Relaxed crystal structures

Cu3VTe4 (P3m1), relaxed in r2SCAN+rVV10:
{"group": "P3m1", "cell": {"a": 4.046, "c": 13.572}, "sites": [["V", "1a", 0, 0, 0], ["Te", "1c", "2/3", "1/3", 0.1071], ["Cu", "1c", "2/3", "1/3", 0.2947], ["Te", "1a", 0, 0, 0.3657], ["Cu", "1a", 0, 0, 0.5506], ["Te", "1c", "2/3", "1/3", 0.6195], ["Cu", "1c", "2/3", "1/3", 0.8028], ["Te", "1b", "1/3", "2/3", 0.8776]]}

Cu3VTe4 (P-42m), relaxed in r2SCAN+rVV10:
{"group": "P-42m", "cell": {"a": 5.671, "c": 6.106}, "sites": [["V", "1a", 0, 0, 0], ["Cu", "1d", 0.5, 0.5, 0], ["Cu", "2e", 0.5, 0, 0], ["Te", "4n", 0.2426, 0.2426, 0.2672]]}
